Relaxed structures: R-3m PtTe(0001) on F-43m GaAs(111)B

4 cells of PtTe(0001) on 4 of GaAs(111)B, with [11-20] along [10-1]; the film is strained by +0.9% and +0.9% in the plane and −0.9% along its normal. The learned potential PET-MAD placed the film on the substrate, for up to three pairs of terminations. DFT then relaxed up to 6 Å on each side of the interface, with the rest of the substrate held and the rest of the film rigid, and the same atoms of each slab alone.

The interface (28 As, 28 Ga, 16 Pt and 16 Te atoms), relaxed in r2SCAN+rVV10:
88
Lattice="7.9899 0 0 -3.9949 6.9194 0 0 0 48" pbc="T T F"
As -0.003 0.291 7.344
Ga 3.992 2.481 7.261
As -1.746 3.308 7.343
As 1.741 3.31 7.341
Ga -2.154 5.673 7.261
Ga 2.153 5.671 7.256
As 0 6.915 7.404
Ga 0.002 0.004 9.826
Ga -1.991 3.454 9.825
Ga 1.993 3.455 9.823
Ga 0.003 6.918 9.9
As 1.993 1.155 10.69
As 6.001 1.155 10.691
As 0.002 4.604 10.69
As 3.996 4.611 10.68
Ga 1.998 1.153 13.127
Ga 5.992 1.153 13.127
Ga 0 4.613 13.127
Ga 3.995 4.613 13.127
As 0 2.307 13.942
As 3.995 2.307 13.942
As -1.998 5.766 13.942
As 1.998 5.766 13.942
Ga 0 2.307 16.389
Ga 3.995 2.307 16.389
Ga -1.998 5.766 16.389
Ga 1.998 5.766 16.389
As 0 0 17.204
As 3.995 0 17.204
As -1.997 3.46 17.204
As 1.997 3.46 17.204
Ga 0 0 19.651
Ga 3.995 0 19.651
Ga -1.997 3.46 19.651
Ga 1.997 3.46 19.651
As 1.998 1.153 20.466
As 5.992 1.153 20.466
As 0 4.613 20.466
As 3.995 4.613 20.466
Ga 1.998 1.153 22.912
Ga 5.992 1.153 22.912
Ga 0 4.613 22.912
Ga 3.995 4.613 22.912
As -0.018 2.296 23.713
As 4.017 2.294 23.713
As 1.998 5.788 23.712
As -1.997 5.766 23.772
Ga -0.13 2.212 26.188
Ga 4.179 2.203 26.193
Ga 2.017 5.93 26.187
Ga -1.996 5.768 26.269
As 2.034 3.441 26.395
As -1.97 3.471 27.194
As -3.969 6.907 27.214
As 0.006 6.893 27.193
Ga 1.962 3.496 28.699
Te 5.973 1.183 30.103
Te 0.002 4.631 30.119
Te 1.981 1.207 30.152
Te 3.953 4.627 30.151
Pt -0.038 2.316 31.409
Pt 4.015 2.313 31.399
Pt -2.012 5.792 31.392
Pt 1.986 5.822 31.41
Pt 0.017 0.009 32.846
Pt 2.01 3.471 32.836
Pt 3.982 0.012 32.853
Pt -1.998 3.491 32.853
Te 6.005 1.164 34.03
Te 2.01 1.178 34.081
Te 0.024 4.617 34.057
Te 3.995 4.617 34.081
Te -0.003 2.33 36.857
Te 3.992 2.33 36.857
Te -2 5.789 36.857
Te 1.995 5.789 36.857
Pt -0.003 0.021 38.087
Pt 3.992 0.021 38.087
Pt -2.001 3.481 38.087
Pt 1.994 3.481 38.087
Pt 1.993 1.173 39.562
Pt 5.988 1.173 39.562
Pt -0.004 4.633 39.562
Pt 3.991 4.633 39.562
Te -0.005 2.327 40.769
Te 3.99 2.327 40.769
Te -2.002 5.786 40.769
Te 1.993 5.786 40.769

The strained slab of R-3m PtTe(0001) alone (16 Pt and 16 Te atoms), relaxed in r2SCAN+rVV10:
32
Lattice="7.9899 0 0 -3.9949 6.9194 0 0 0 24" pbc="T T F"
Te 2.001 1.176 6.714
Te 5.996 1.176 6.714
Te 0.003 4.636 6.714
Te 3.998 4.636 6.714
Pt 0.005 2.328 7.923
Pt 4 2.328 7.923
Pt -1.992 5.787 7.923
Pt 2.003 5.787 7.923
Pt -0.003 0.026 9.384
Pt 3.991 0.026 9.384
Pt -2.001 3.486 9.384
Pt 1.994 3.486 9.384
Te 2.004 1.174 10.603
Te 5.998 1.174 10.603
Te 0.006 4.633 10.603
Te 4.001 4.633 10.603
Te 0.019 2.329 13.356
Te 4.014 2.329 13.356
Te -1.978 5.789 13.356
Te 2.017 5.789 13.356
Pt 0.019 0.02 14.587
Pt 4.013 0.02 14.587
Pt -1.979 3.48 14.587
Pt 2.016 3.48 14.587
Pt 2.015 1.173 16.062
Pt 6.01 1.173 16.062
Pt 0.017 4.632 16.062
Pt 4.012 4.632 16.062
Te 0.017 2.326 17.268
Te 4.012 2.326 17.268
Te -1.98 5.785 17.268
Te 2.014 5.785 17.268

The interface (28 As, 28 Ga, 16 Pt and 16 Te atoms), relaxed in r2SCAN+rVV10:
88
Lattice="7.9899 0 0 -3.9949 6.9194 0 0 0 50.4" pbc="T T F"
As -2.003 5.761 7.407
Ga -2.003 3.704 8.965
Ga -3.782 6.794 8.973
Ga -0.223 6.79 8.975
As 5.984 1.148 9.494
Ga 1.994 3.463 9.849
As 1.994 1.129 10.113
As -0.03 4.619 10.114
As 4.017 4.624 10.117
Ga 5.992 1.155 12.211
Ga 1.997 1.166 12.535
Ga 0.011 4.606 12.535
Ga 3.985 4.607 12.538
As 0 2.307 13.269
As 3.995 2.307 13.269
As -1.998 5.766 13.269
As 1.998 5.766 13.269
Ga 0 2.307 15.715
Ga 3.995 2.307 15.715
Ga -1.998 5.766 15.715
Ga 1.998 5.766 15.715
As 0 0 16.531
As 3.995 0 16.531
As -1.997 3.46 16.531
As 1.997 3.46 16.531
Ga 0 0 18.977
Ga 3.995 0 18.977
Ga -1.997 3.46 18.977
Ga 1.997 3.46 18.977
As 1.998 1.153 19.793
As 5.992 1.153 19.793
As 0 4.613 19.793
As 3.995 4.613 19.793
Ga 1.998 1.153 22.239
Ga 5.992 1.153 22.239
Ga 0 4.613 22.239
Ga 3.995 4.613 22.239
As 0 2.307 23.055
As 3.995 2.307 23.055
As -1.998 5.766 23.055
As 1.998 5.766 23.055
Ga -0.004 2.285 25.505
Ga 3.989 2.306 25.513
Ga -2.015 5.772 25.505
Ga 2.01 5.774 25.505
As -1.983 3.466 26.329
As 1.971 3.47 26.326
As -0.002 6.897 26.328
As 3.993 6.916 26.319
Ga 3.991 0.413 28.733
Ga 2.382 3.228 28.721
Ga 5.625 3.244 28.733
Ga 4.001 6.907 28.753
As 1.938 1.118 29.802
As 6.053 1.109 29.792
As 3.987 4.668 29.801
Te -1.979 5.742 32.437
Te 0.002 2.305 32.476
Te 3.991 2.295 32.463
Te 1.988 5.745 32.476
Pt 2.009 3.439 33.68
Pt 5.998 3.441 33.676
Pt -3.973 6.893 33.651
Pt 0.007 6.904 33.676
Pt 2.008 1.129 35.132
Pt 6.019 1.124 35.116
Pt 0.019 4.588 35.137
Pt 4.009 4.595 35.133
Te 4.029 2.273 36.341
Te -1.977 5.74 36.345
Te 0.019 2.279 36.354
Te 2.019 5.743 36.354
Te -1.905 3.397 39.123
Te 2.09 3.397 39.123
Te -3.903 6.857 39.123
Te 0.092 6.857 39.123
Pt 2.089 1.089 40.353
Pt 6.084 1.089 40.353
Pt 0.092 4.548 40.353
Pt 4.087 4.548 40.353
Pt 0.091 2.241 41.828
Pt 4.085 2.241 41.828
Pt -1.907 5.7 41.828
Pt 2.088 5.7 41.828
Te -1.907 3.394 43.035
Te 2.088 3.394 43.035
Te -3.905 6.854 43.035
Te 0.09 6.854 43.035
